Relaxed point defects in TiW2O8 (P2/c)

Each is one defect in a periodic cell, named by the atoms that it adds and removes. Nearby atoms may have rearranged, and its site needn't be the most stable one. Unless it was free, the lattice is the bulk crystal's, which may come from another functional.

One O vacancy (O63Ti8W16, charge +2), loosely relaxed in r2SCAN:
87
Lattice="0.0618 5.7507 9.1506 -0.0618 5.7507 -9.1506 -9.803 5.7507 0.0225" pbc="T T T"
Ti -1.346 6.66 -6.844
O -0.687 5.179 -5.72
O -2.904 6.66 -5.744
O -5.553 10.947 -5.69
O -0.468 7.981 -5.599
O -7.677 9.257 -5.597
O -2.818 9.254 -5.582
O -5.328 7.949 -5.511
W -1.359 3.861 -4.721
W -6.22 9.638 -4.662
W -8.587 13.372 -4.447
W -3.646 7.568 -4.344
O -9.456 9.26 -3.588
O -7.081 7.985 -3.504
O -2.138 7.988 -3.513
O -4.528 9.234 -3.527
O -9.3 12.056 -3.451
O -2.124 4.798 -3.361
O -4.219 6.262 -3.262
O -7.021 10.577 -3.332
O -2.078 10.572 -3.348
Ti -3.773 4.533 -2.396
Ti -8.689 10.615 -2.365
Ti -3.628 10.541 -2.3
O -0.411 4.828 -1.255
O -0.338 10.616 -1.251
O -5.17 4.928 -1.156
O -5.318 10.587 -1.173
O -7.969 12.058 -1.172
O -7.942 6.291 -1.13
O -3.077 12.042 -1.149
O -0.317 2.213 -1.034
O -2.843 3.517 -1.015
O -0.28 8.022 -1.046
O -7.795 9.287 -1.018
O -5.181 13.797 -1.048
O -7.692 15.026 -1.003
O -5.07 8.033 -0.908
O -2.822 9.324 -0.934
W -8.666 7.552 -0.076
W -3.726 13.337 -0.107
W -8.584 13.375 -0.142
W -6.284 9.705 0.026
W -6.011 3.923 0.117
W -1.16 3.883 0.112
W -1.072 9.686 0.092
W -3.865 8.122 0.398
O -2.064 2.236 0.997
O -6.96 8.005 0.985
O -1.995 7.976 0.983
O -9.482 9.257 1.043
O -6.915 13.748 1.001
O -4.572 3.51 1.065
O -6.731 5.213 1.142
O -1.838 5.224 1.075
O -1.83 10.95 1.127
O -6.807 10.982 1.115
O -9.425 15.035 1.051
O -9.367 12.426 1.215
O -4.524 12.404 1.216
O -9.438 6.635 1.251
O -4.46 6.713 1.334
O -4.672 9.44 1.254
Ti -6.175 6.631 2.314
Ti -1.104 6.644 2.272
Ti -6.105 12.508 2.324
O -2.773 6.588 3.335
O -7.748 6.676 3.343
O -0.554 5.17 3.398
O -5.49 10.942 3.408
O -7.705 12.426 3.364
O -2.77 9.205 3.51
O -7.68 9.268 3.497
O -5.292 7.957 3.581
O -0.38 7.963 3.56
W -1.258 3.875 4.424
W -6.188 9.62 4.372
W -3.586 7.494 4.641
W -8.487 13.354 4.719
O -2.152 7.95 5.596
O -7.036 7.972 5.59
O -4.514 9.185 5.553
O -9.362 9.264 5.568
O -4.274 6.231 5.705
O -9.153 12.032 5.716
O -6.894 10.555 5.774
Ti -8.462 10.58 6.847

One Ti vacancy (O64Ti7W16, charge -4), loosely relaxed in r2SCAN:
87
Lattice="0.0618 5.7507 9.1506 -0.0618 5.7507 -9.1506 -9.803 5.7507 0.0225" pbc="T T T"
O -0.52 5.089 -5.675
O -2.992 6.482 -5.72
O -5.537 10.967 -5.707
O -5.328 7.994 -5.559
O -2.82 9.225 -5.621
O -7.678 9.261 -5.58
O -0.311 8.131 -5.495
W -1.28 3.902 -4.732
W -6.202 9.682 -4.653
W -3.617 7.519 -4.529
W -8.577 13.374 -4.433
O -2.135 7.969 -3.579
O -7.051 7.996 -3.509
O -9.419 9.242 -3.531
O -4.554 9.333 -3.546
O -2.098 4.858 -3.368
O -4.368 6.328 -3.368
O -9.212 12.072 -3.393
O -7.003 10.619 -3.348
O -2.081 10.554 -3.335
Ti -3.654 4.848 -2.334
Ti -3.646 10.544 -2.343
Ti -8.636 10.543 -2.208
O -0.4 4.803 -1.24
O -5.298 4.866 -1.216
O -7.915 6.329 -1.185
O -5.281 10.62 -1.204
O -0.382 10.607 -1.207
O -3.071 12.072 -1.16
O -2.879 3.558 -1.082
O -3.057 6.315 -1.119
O -0.295 7.939 -1.062
O -7.951 12.058 -1.101
O -0.344 2.217 -0.995
O -5.232 7.997 -1.04
O -2.864 9.243 -1.02
O -7.73 9.331 -1.006
O -5.225 13.786 -1.014
O -7.758 15.023 -0.964
W -3.749 7.623 -0.123
W -8.645 13.372 -0.091
W -3.706 13.372 -0.117
W -8.666 7.517 -0.02
W -6.05 3.916 0.11
W -6.08 9.683 0.1
W -1.173 3.803 0.155
W -1.199 9.653 0.157
O -2.169 2.379 0.919
O -6.955 7.996 1.009
O -2.06 7.952 1.001
O -4.604 9.263 1.028
O -6.937 13.741 1.033
O -4.589 3.545 1.051
O -1.801 5.188 1.129
O -9.464 9.225 1.068
O -1.959 10.842 1.099
O -9.487 14.982 1.068
O -6.728 5.211 1.159
O -9.289 6.48 1.169
O -4.522 6.678 1.227
O -6.745 10.966 1.158
O -4.526 12.437 1.217
O -9.403 12.407 1.26
Ti -6.133 6.716 2.3
Ti -1.209 6.661 2.289
Ti -6.091 12.467 2.299
O -2.817 6.656 3.341
O -0.617 5.188 3.449
O -7.694 6.686 3.384
O -5.491 10.964 3.442
O -7.698 12.428 3.374
O -2.733 9.231 3.531
O -7.63 9.295 3.548
O -0.359 7.949 3.577
O -5.284 7.99 3.568
W -1.245 3.801 4.42
W -6.169 9.667 4.488
W -3.577 7.621 4.691
W -8.472 13.373 4.724
O -2.123 7.941 5.64
O -6.997 8.035 5.615
O -4.463 9.273 5.564
O -4.271 6.308 5.699
O -9.342 9.309 5.679
O -9.165 12.064 5.717
O -6.924 10.617 5.813
Ti -8.566 10.598 6.934

One Ti vacancy (O64Ti7W16, charge -3, atomic moments summing to 0.8 μB), loosely relaxed in r2SCAN:
87
Lattice="0.0618 5.7507 9.1506 -0.0618 5.7507 -9.1506 -9.803 5.7507 0.0225" pbc="T T T"
O -0.538 5.11 -5.67
O -2.972 6.485 -5.722
O -5.531 10.965 -5.701
O -5.327 7.99 -5.566
O -2.808 9.221 -5.623
O -7.674 9.264 -5.581
O -0.327 8.118 -5.49
W -1.285 3.91 -4.727
W -6.203 9.679 -4.648
W -3.657 7.521 -4.54
W -8.571 13.364 -4.433
O -2.124 7.947 -3.59
O -7.049 7.996 -3.511
O -9.418 9.243 -3.53
O -4.54 9.316 -3.549
O -2.099 4.864 -3.36
O -4.363 6.333 -3.378
O -9.215 12.065 -3.394
O -2.079 10.52 -3.336
O -6.999 10.615 -3.343
Ti -3.651 4.831 -2.321
Ti -3.647 10.543 -2.339
Ti -8.636 10.545 -2.211
O -0.403 4.776 -1.24
O -5.297 4.861 -1.216
O -7.922 6.334 -1.175
O -5.287 10.615 -1.21
O -0.382 10.613 -1.215
O -3.069 12.065 -1.158
O -2.877 3.554 -1.072
O -3.062 6.313 -1.125
O -0.299 7.947 -1.067
O -7.962 12.053 -1.102
O -0.349 2.202 -0.983
O -5.236 7.996 -1.038
O -2.867 9.242 -1.022
O -7.742 9.318 -1.002
O -5.221 13.775 -1.014
O -7.756 15.025 -0.967
W -3.75 7.622 -0.126
W -8.649 13.375 -0.098
W -3.71 13.363 -0.116
W -8.628 7.522 -0.012
W -6.05 3.917 0.115
W -6.08 9.681 0.097
W -1.189 3.829 0.177
W -1.196 9.662 0.154
O -2.151 2.367 0.912
O -4.588 3.54 1.05
O -6.956 7.992 1.015
O -2.064 7.964 0.999
O -4.609 9.266 1.028
O -6.939 13.74 1.027
O -1.816 5.206 1.14
O -9.474 9.225 1.068
O -1.941 10.862 1.095
O -9.487 14.992 1.064
O -6.728 5.215 1.159
O -9.304 6.49 1.171
O -4.518 6.681 1.23
O -6.751 10.966 1.152
O -4.519 12.434 1.23
O -9.41 12.416 1.255
Ti -6.111 6.704 2.316
Ti -1.21 6.703 2.289
Ti -6.113 12.455 2.283
O -2.811 6.665 3.346
O -0.6 5.208 3.436
O -7.699 6.683 3.373
O -5.491 10.967 3.442
O -7.703 12.431 3.372
O -2.734 9.241 3.534
O -7.632 9.291 3.548
O -5.282 7.988 3.574
O -0.356 7.962 3.578
W -1.227 3.828 4.394
W -6.169 9.668 4.484
W -3.574 7.624 4.699
W -8.473 13.372 4.727
O -2.12 7.949 5.645
O -7 8.025 5.616
O -4.465 9.274 5.567
O -4.259 6.301 5.701
O -9.344 9.306 5.668
O -9.162 12.063 5.723
O -6.925 10.612 5.814
Ti -8.571 10.581 6.922

One W vacancy (O64Ti8W15, charge -6), loosely relaxed in r2SCAN:
87
Lattice="0.0618 5.7507 9.1506 -0.0618 5.7507 -9.1506 -9.803 5.7507 0.0225" pbc="T T T"
Ti -1.25 6.705 -6.852
O -2.856 6.677 -5.788
O -0.63 5.204 -5.723
O -5.554 10.926 -5.67
O -7.837 12.306 -5.721
O -0.429 7.974 -5.576
O -7.708 9.239 -5.616
O -2.777 9.291 -5.628
O -5.29 8.045 -5.523
W -1.311 3.921 -4.655
W -6.202 9.599 -4.72
W -3.654 7.649 -4.463
W -8.541 13.301 -4.468
O -9.427 9.261 -3.561
O -7.087 7.966 -3.537
O -2.166 8.059 -3.544
O -4.517 9.305 -3.542
O -2.06 4.877 -3.357
O -4.326 6.366 -3.442
O -9.26 12.051 -3.388
O -6.992 10.549 -3.329
Ti -3.718 10.546 -2.205
Ti -8.515 10.575 -2.242
Ti -3.573 5.123 -2.045
O -0.382 4.831 -1.208
O -0.333 10.586 -1.199
O -5.252 10.661 -1.22
O -5.314 4.908 -1.136
O -2.831 6.258 -1.141
O -7.975 6.351 -1.128
O -5.315 7.993 -1.104
O -2.711 9.492 -1.097
O -7.987 12.081 -1.14
O -3.019 12.144 -1.149
O -0.365 2.242 -1.014
O -0.349 7.994 -1.047
O -7.832 9.267 -1.023
O -5.208 13.757 -1.045
O -7.735 15.022 -1.034
O -2.842 3.508 -0.929
W -8.646 7.647 -0.107
W -8.675 13.378 -0.072
W -3.749 13.375 -0.099
W -5.793 9.264 -0.038
W -6.094 3.917 0.132
W -1.191 3.929 0.116
W -1.266 9.556 0.157
O -2.057 2.23 1.047
O -7.006 7.987 1.008
O -6.976 13.702 0.967
O -9.417 15.042 0.961
O -4.626 3.485 1.07
O -9.522 9.266 1.07
O -4.534 9.326 1.134
O -6.785 10.868 1.073
O -1.816 10.945 1.147
O -6.853 5.13 1.172
O -1.857 5.199 1.189
O -9.42 6.681 1.248
O -1.897 8.081 1.16
O -9.437 12.42 1.237
O -4.52 12.378 1.209
O -4.565 6.516 1.305
Ti -6.231 12.138 2.068
Ti -5.934 6.706 2.179
Ti -1.349 6.732 2.277
O -7.735 12.381 3.348
O -0.541 5.207 3.423
O -2.826 6.684 3.405
O -5.503 10.92 3.454
O -5.254 7.982 3.589
O -0.375 7.981 3.591
O -7.644 9.2 3.571
O -2.72 9.283 3.561
W -1.248 3.955 4.472
W -6.159 9.626 4.508
W -8.497 13.327 4.675
W -3.63 7.667 4.764
O -7.016 7.967 5.641
O -2.107 8.033 5.644
O -4.522 9.227 5.559
O -9.396 9.291 5.602
O -2.018 4.952 5.733
O -4.274 6.344 5.747
O -9.17 12.052 5.732
O -6.938 10.591 5.809
Ti -8.617 10.531 6.92

One W vacancy (O64Ti8W15, charge -5, atomic moments summing to 0.8 μB), loosely relaxed in r2SCAN:
87
Lattice="0.0618 5.7507 9.1506 -0.0618 5.7507 -9.1506 -9.803 5.7507 0.0225" pbc="T T T"
Ti -1.285 6.692 -6.847
O -2.873 6.68 -5.786
O -0.633 5.208 -5.718
O -5.545 10.974 -5.709
O -7.822 12.349 -5.736
O -0.433 7.977 -5.575
O -7.696 9.276 -5.62
O -2.774 9.299 -5.636
O -5.285 8.08 -5.523
W -1.308 3.918 -4.657
W -6.189 9.64 -4.74
W -3.664 7.655 -4.456
W -8.54 13.326 -4.457
O -7.07 7.989 -3.552
O -9.417 9.268 -3.562
O -2.169 8.06 -3.548
O -4.505 9.326 -3.542
O -2.049 4.873 -3.353
O -4.333 6.368 -3.444
O -9.246 12.048 -3.393
O -6.976 10.558 -3.321
Ti -8.526 10.591 -2.26
Ti -3.632 10.529 -2.226
Ti -3.561 5.125 -2.054
O -0.371 4.836 -1.202
O -5.459 7.919 -1.179
O -5.202 10.589 -1.171
O -0.341 10.582 -1.201
O -5.297 4.899 -1.14
O -7.99 6.342 -1.125
O -2.847 6.273 -1.143
O -2.707 9.465 -1.087
O -7.97 12.072 -1.135
O -3.022 12.131 -1.147
O -0.393 2.248 -1.028
O -0.332 7.994 -1.037
O -7.827 9.257 -0.992
O -5.207 13.759 -1.038
O -7.731 15.036 -1.019
O -2.842 3.51 -0.931
W -8.7 7.617 -0.104
W -5.881 9.216 -0.139
W -8.657 13.372 -0.069
W -3.742 13.372 -0.101
W -6.078 3.918 0.131
W -1.2 3.939 0.116
W -1.246 9.55 0.174
O -2.067 2.231 1.047
O -7.086 7.956 1.03
O -6.961 13.702 0.969
O -9.404 15.052 0.972
O -4.608 3.493 1.067
O -9.542 9.247 1.073
O -6.721 10.823 1.071
O -6.746 5.19 1.177
O -1.861 5.212 1.188
O -9.458 6.644 1.238
O -4.561 6.776 1.245
O -1.887 8.081 1.165
O -4.677 8.984 1.175
O -1.838 10.931 1.157
O -9.422 12.423 1.241
O -4.51 12.373 1.21
Ti -6.216 12.125 2.064
Ti -6.007 6.806 2.209
Ti -1.336 6.736 2.291
O -7.715 12.397 3.34
O -0.53 5.206 3.42
O -2.83 6.685 3.401
O -5.484 10.923 3.455
O -5.286 7.962 3.622
O -0.366 7.983 3.593
O -7.638 9.219 3.586
O -2.721 9.281 3.566
W -1.237 3.94 4.449
W -6.153 9.647 4.525
W -8.478 13.336 4.673
W -3.62 7.659 4.777
O -2.098 8.021 5.648
O -4.517 9.223 5.558
O -9.39 9.283 5.599
O -2.001 4.941 5.734
O -7.023 7.977 5.658
O -9.15 12.056 5.723
O -4.266 6.339 5.76
O -6.927 10.606 5.823
Ti -8.619 10.536 6.928

One interstitial O atom (O65Ti8W16, charge -2), loosely relaxed in r2SCAN:
89
Lattice="0.0618 5.7507 9.1506 -0.0618 5.7507 -9.1506 -9.803 5.7507 0.0225" pbc="T T T"
Ti -1.281 6.718 -6.89
O -2.884 6.682 -5.805
O -0.652 5.221 -5.72
O -5.562 10.991 -5.713
O -5.342 8.02 -5.573
O -0.48 7.978 -5.588
O -7.705 9.305 -5.605
O -2.829 9.278 -5.586
W -1.307 3.934 -4.667
W -6.207 9.687 -4.724
W -3.661 7.623 -4.458
W -8.626 13.35 -4.439
O -9.418 9.285 -3.562
O -4.553 9.262 -3.562
O -7.08 7.993 -3.526
O -2.186 7.991 -3.535
O -4.33 6.317 -3.428
O -9.251 12.031 -3.417
O -2.095 4.871 -3.343
O -6.981 10.612 -3.344
O -2.105 10.61 -3.341
Ti -3.764 4.803 -2.311
Ti -3.826 10.489 -2.165
Ti -8.52 10.555 -2.241
O -8.037 6.273 -1.26
O -5.303 4.859 -1.208
O -0.387 4.871 -1.231
O -5.319 10.516 -1.156
O -0.376 10.609 -1.231
O -0.384 2.274 -1.145
O -3.035 6.278 -1.133
O -2.764 9.235 -1.055
O -3.063 12.023 -1.053
O -7.955 12.069 -1.125
O -2.865 3.531 -0.989
O -5.147 7.989 -1.011
O -0.296 7.99 -1.036
O -7.768 9.293 -0.988
O -5.205 13.742 -1.023
O -7.731 15.012 -0.99
W -8.707 7.577 -0.239
W -3.657 7.599 -0.112
W -8.623 13.373 -0.091
W -3.733 13.368 -0.107
W -1.175 3.934 0.092
W -1.126 9.691 0.082
W -6.076 3.935 0.174
W -6.029 9.504 0.349
O -6.95 7.739 0.644
O -4.328 9.398 0.879
O -2.044 2.26 1.004
O -2.002 7.979 1.017
O -9.488 9.241 0.992
O -6.942 13.771 1.023
O -9.454 15.029 1.035
O -4.578 3.553 1.054
O -1.829 5.219 1.149
O -6.709 11.003 1.093
O -1.828 10.958 1.148
O -6.721 5.24 1.161
O -9.452 6.674 1.15
O -4.464 6.753 1.284
O -9.399 12.433 1.257
O -4.505 12.463 1.272
Ti -1.201 6.716 2.317
Ti -6.112 6.921 2.298
O -6.121 8.859 2.299
Ti -6.111 12.435 2.301
O -7.759 6.753 3.316
O -7.717 12.465 3.328
O -0.591 5.208 3.432
O -2.769 6.674 3.451
O -5.514 11.001 3.506
O -0.375 8.011 3.575
O -2.735 9.242 3.606
O -7.899 9.4 3.724
O -5.268 7.744 3.947
W -6.196 9.504 4.25
W -1.293 3.94 4.497
W -8.489 13.37 4.707
W -3.516 7.577 4.841
O -7.072 7.987 5.608
O -4.455 9.291 5.588
O -2.035 8.026 5.721
O -9.459 9.235 5.656
O -9.159 12.024 5.65
O -6.904 10.513 5.758
O -4.187 6.272 5.858
Ti -8.397 10.489 6.767

One interstitial O atom (O65Ti8W16, charge -1, atomic moments summing to 0.9 μB), loosely relaxed in r2SCAN:
89
Lattice="0.0618 5.7507 9.1506 -0.0618 5.7507 -9.1506 -9.803 5.7507 0.0225" pbc="T T T"
Ti -1.302 6.715 -6.884
O -2.893 6.679 -5.8
O -0.659 5.219 -5.72
O -5.569 10.998 -5.713
O -5.339 8.03 -5.569
O -0.472 7.978 -5.595
O -7.704 9.306 -5.6
O -2.828 9.276 -5.592
W -1.305 3.929 -4.668
W -6.212 9.686 -4.715
W -3.659 7.62 -4.446
W -8.61 13.347 -4.446
O -9.419 9.283 -3.561
O -4.547 9.265 -3.555
O -7.076 7.997 -3.526
O -2.176 7.985 -3.537
O -4.327 6.319 -3.412
O -9.24 12.03 -3.434
O -2.095 4.867 -3.342
O -6.978 10.609 -3.335
O -2.107 10.583 -3.334
Ti -3.747 4.801 -2.303
Ti -3.803 10.5 -2.184
Ti -8.535 10.551 -2.247
O -5.306 4.857 -1.218
O -0.387 4.866 -1.232
O -8.021 6.266 -1.246
O -0.376 10.583 -1.239
O -0.384 2.264 -1.142
O -3.044 6.278 -1.115
O -5.317 10.508 -1.141
O -3.069 12.022 -1.065
O -7.958 12.071 -1.14
O -2.864 3.53 -0.991
O -5.167 7.986 -0.987
O -0.306 7.985 -1.034
O -2.805 9.24 -1.009
O -7.769 9.292 -0.99
O -5.208 13.747 -1.023
O -7.737 15.015 -0.998
W -8.72 7.559 -0.223
W -3.674 7.596 -0.105
W -8.625 13.371 -0.104
W -3.734 13.366 -0.111
W -1.176 3.929 0.094
W -1.13 9.681 0.097
W -6.072 3.935 0.164
W -6.097 9.557 0.3
O -6.983 7.776 0.698
O -2.052 2.256 1.003
O -4.579 3.556 1.048
O -2.01 7.979 1.024
O -9.488 9.228 0.99
O -4.415 9.37 0.964
O -6.944 13.781 1.019
O -9.456 15.028 1.04
O -1.821 5.217 1.148
O -6.746 11.039 1.082
O -1.837 10.955 1.147
O -6.715 5.247 1.162
O -9.465 6.651 1.15
O -4.476 6.75 1.303
O -9.39 12.431 1.251
O -4.511 12.461 1.265
Ti -1.18 6.713 2.31
Ti -6.112 6.854 2.299
O -6.13 8.949 2.306
Ti -6.111 12.472 2.3
O -7.747 6.751 3.298
O -7.709 12.461 3.336
O -0.582 5.204 3.432
O -2.756 6.65 3.452
O -5.474 11.036 3.517
O -0.367 8.007 3.575
O -2.733 9.228 3.609
O -7.818 9.377 3.641
O -5.231 7.78 3.893
W -6.122 9.555 4.299
W -1.29 3.929 4.481
W -8.488 13.367 4.711
W -3.501 7.558 4.825
O -7.052 7.986 5.583
O -9.419 9.24 5.609
O -4.455 9.291 5.59
O -2.034 8.016 5.72
O -6.907 10.508 5.738
O -9.155 12.022 5.663
O -4.203 6.265 5.844
Ti -8.419 10.501 6.785

One interstitial Ti atom (O64Ti9W16, charge +4), loosely relaxed in r2SCAN:
89
Lattice="0.0618 5.7507 9.1506 -0.0618 5.7507 -9.1506 -9.803 5.7507 0.0225" pbc="T T T"
Ti -1.26 6.69 -6.882
O -2.857 6.69 -5.795
O -0.651 5.191 -5.71
O -5.543 10.948 -5.712
O -5.29 7.977 -5.586
O -0.424 7.991 -5.585
O -7.657 9.171 -5.625
O -2.776 9.3 -5.614
W -1.306 3.873 -4.71
W -6.205 9.637 -4.701
W -8.595 13.316 -4.461
W -3.607 7.619 -4.443
O -7.041 7.913 -3.56
O -2.111 8.03 -3.553
O -9.415 9.203 -3.574
O -4.519 9.264 -3.582
O -2.09 4.792 -3.352
O -4.305 6.317 -3.434
O -7.002 10.548 -3.361
O -9.194 12.014 -3.427
Ti -3.678 4.884 -2.294
Ti -8.557 10.496 -2.279
Ti -3.69 10.57 -2.287
O -5.266 4.793 -1.229
O -0.413 4.839 -1.232
O -0.356 10.541 -1.225
O -5.298 10.623 -1.207
O -7.967 6.264 -1.137
O -3.051 6.315 -1.146
O -7.952 12.004 -1.129
O -3.037 12.033 -1.145
O -2.847 3.52 -0.983
O -0.317 7.905 -1.02
O -5.242 8.029 -1.025
O -7.734 9.255 -1.005
O -2.842 9.266 -0.995
O -5.185 13.698 -1.037
O -7.746 14.953 -0.984
O -0.278 2.312 -0.93
W -8.564 7.564 -0.097
W -3.746 7.616 -0.139
W -8.622 13.317 -0.133
W -3.726 13.316 -0.115
W -1.248 3.897 0.03
W -6.049 3.873 0.128
W -6.033 9.641 0.103
W -1.155 9.64 0.123
O -2.024 2.23 1.004
O -4.582 3.457 1.049
O -6.933 7.997 0.997
O -2.065 7.977 1.008
O -4.582 9.305 1.039
O -6.929 13.685 1.024
O -6.708 5.191 1.13
O -1.791 5.189 1.125
O -9.41 9.413 1.14
O -1.807 10.951 1.132
O -9.501 14.921 1.062
O -4.498 6.694 1.218
O -6.913 10.866 1.223
O -4.53 12.316 1.2
O -9.377 6.701 1.263
O -9.335 12.253 1.269
Ti -6.092 6.67 2.31
Ti -1.284 6.793 2.263
Ti -8.551 10.585 2.296
Ti -6.014 12.549 2.309
O -0.383 5.114 3.348
O -7.715 6.705 3.325
O -7.763 12.253 3.327
O -2.765 6.563 3.376
O -5.502 10.94 3.449
O -2.713 9.203 3.524
O -7.688 9.412 3.452
O -0.364 7.934 3.55
O -5.272 7.981 3.573
W -1.265 3.896 4.478
W -6.048 9.645 4.535
W -3.568 7.566 4.689
W -8.479 13.317 4.727
O -7.019 8.059 5.504
O -2.112 7.946 5.614
O -9.367 9.253 5.592
O -4.449 9.274 5.556
O -4.262 6.282 5.719
O -9.148 12.005 5.722
O -2.001 4.878 5.777
O -6.887 10.585 5.799
Ti -8.537 10.496 6.877

One interstitial W atom (O64Ti8W17, charge +6), loosely relaxed in r2SCAN:
89
Lattice="0.0618 5.7507 9.1506 -0.0618 5.7507 -9.1506 -9.803 5.7507 0.0225" pbc="T T T"
Ti -1.237 6.674 -6.9
O -2.852 6.69 -5.798
O -0.652 5.184 -5.724
O -5.554 10.953 -5.708
O -5.272 7.985 -5.586
O -0.418 7.986 -5.598
O -7.641 9.129 -5.621
O -2.774 9.314 -5.636
W -1.319 3.867 -4.728
W -6.195 9.645 -4.692
W -3.612 7.611 -4.464
W -8.627 13.285 -4.464
O -2.101 8.051 -3.569
O -9.426 9.184 -3.578
O -4.52 9.271 -3.59
O -7.038 7.89 -3.547
O -2.095 4.79 -3.368
O -4.314 6.327 -3.447
O -7.018 10.538 -3.36
O -9.212 11.998 -3.413
Ti -3.67 4.917 -2.302
Ti -3.694 10.588 -2.304
Ti -8.548 10.529 -2.241
O -5.26 4.789 -1.234
O -0.413 4.827 -1.223
O -7.946 6.25 -1.169
O -3.044 6.33 -1.156
O -0.341 10.541 -1.244
O -5.307 10.643 -1.22
O -3.034 12.034 -1.154
O -0.319 7.892 -1.054
O -7.947 12.008 -1.12
O -2.867 3.523 -1.01
O -5.256 8.051 -1.028
O -7.741 9.248 -0.992
O -2.84 9.273 -1.007
O -5.191 13.685 -1.033
O -7.734 14.937 -1.001
O -0.264 2.33 -0.891
W -8.613 13.377 -0.176
W -8.531 7.537 -0.118
W -3.746 7.616 -0.139
W -3.735 13.298 -0.112
W -1.312 3.88 -0.01
W -6.033 3.867 0.123
W -6.005 9.613 0.058
W -1.165 9.653 0.087
O -2.018 2.233 0.993
O -4.57 3.446 1.046
O -6.937 7.993 0.997
O -2.083 7.987 0.987
O -4.58 9.315 1.036
O -6.924 13.678 1.033
O -9.518 14.883 1.036
O -6.704 5.187 1.122
O -1.784 5.175 1.116
O -1.798 10.958 1.109
O -4.502 6.695 1.202
O -9.393 9.475 1.183
O -6.957 10.858 1.206
O -4.535 12.284 1.194
O -9.361 6.708 1.257
O -9.322 12.223 1.26
Ti -1.31 6.831 2.238
Ti -6.116 6.655 2.293
W -8.552 10.649 2.295
Ti -5.985 12.576 2.308
O -0.338 5.103 3.348
O -7.732 6.704 3.315
O -7.784 12.219 3.313
O -2.757 6.527 3.364
O -7.707 9.467 3.387
O -5.515 10.923 3.436
O -0.37 7.927 3.518
O -2.724 9.191 3.505
O -5.275 7.984 3.562
W -1.298 3.86 4.509
W -5.975 9.622 4.561
W -3.555 7.546 4.661
W -8.491 13.376 4.755
O -7.031 8.079 5.44
O -2.107 7.934 5.59
O -9.358 9.247 5.563
O -4.424 9.278 5.563
O -4.268 6.285 5.708
O -9.152 12.005 5.693
O -1.996 4.894 5.775
O -6.886 10.571 5.77
Ti -8.542 10.52 6.818

One interstitial W atom (O64Ti8W17, charge +5, atomic moments summing to 1 μB), loosely relaxed in r2SCAN:
89
Lattice="0.0618 5.7507 9.1506 -0.0618 5.7507 -9.1506 -9.803 5.7507 0.0225" pbc="T T T"
Ti -1.245 6.682 -6.897
O -2.858 6.679 -5.799
O -0.65 5.18 -5.725
O -5.555 10.955 -5.715
O -5.282 7.973 -5.59
O -0.421 7.981 -5.599
O -7.646 9.131 -5.614
O -2.796 9.299 -5.625
W -1.319 3.865 -4.73
W -6.193 9.65 -4.689
W -3.616 7.605 -4.461
W -8.619 13.305 -4.471
O -2.108 8.028 -3.566
O -9.428 9.188 -3.58
O -4.523 9.264 -3.6
O -7.036 7.897 -3.538
O -2.095 4.787 -3.372
O -4.315 6.316 -3.441
O -7.013 10.545 -3.367
O -9.206 12.013 -3.425
Ti -3.668 4.903 -2.296
Ti -3.684 10.593 -2.304
Ti -8.562 10.542 -2.241
O -5.258 4.793 -1.229
O -0.399 4.83 -1.237
O -7.957 6.263 -1.159
O -3.035 6.321 -1.157
O -0.344 10.545 -1.236
O -5.295 10.631 -1.24
O -3.024 12.042 -1.152
O -0.32 7.895 -1.057
O -7.938 12.021 -1.125
O -2.858 3.522 -1.001
O -5.245 8.028 -1.04
O -7.735 9.246 -1.003
O -2.833 9.265 -1
O -5.188 13.692 -1.036
O -7.736 14.942 -0.999
O -0.276 2.322 -0.904
W -8.614 13.381 -0.176
W -8.544 7.556 -0.11
W -3.74 7.61 -0.141
W -3.728 13.307 -0.116
W -1.282 3.885 0.009
W -5.997 9.607 0.043
W -6.034 3.868 0.126
W -1.167 9.653 0.09
O -2.022 2.234 1.001
O -4.571 3.451 1.049
O -6.934 7.979 0.997
O -2.075 7.979 0.992
O -4.571 9.297 1.025
O -6.925 13.675 1.03
O -9.515 14.884 1.037
O -6.709 5.181 1.124
O -1.782 5.189 1.113
O -9.39 9.472 1.14
O -1.802 10.955 1.114
O -4.497 6.684 1.2
O -6.928 10.807 1.201
O -4.524 12.292 1.193
O -9.369 6.712 1.26
O -9.321 12.23 1.257
Ti -1.312 6.817 2.247
Ti -6.11 6.67 2.291
W -8.546 10.669 2.295
Ti -5.987 12.566 2.302
O -0.38 5.058 3.339
O -7.726 6.712 3.316
O -7.771 12.236 3.325
O -2.772 6.534 3.361
O -7.708 9.476 3.428
O -5.511 10.93 3.441
O -0.371 7.922 3.522
O -2.726 9.195 3.502
O -5.278 7.99 3.557
W -1.304 3.859 4.501
W -5.998 9.632 4.556
W -3.565 7.554 4.664
W -8.483 13.381 4.755
O -7.025 8.08 5.456
O -2.109 7.935 5.588
O -9.366 9.252 5.574
O -4.433 9.276 5.561
O -4.276 6.293 5.702
O -9.157 12.014 5.696
O -2.006 4.88 5.786
O -6.888 10.582 5.788
Ti -8.54 10.535 6.816
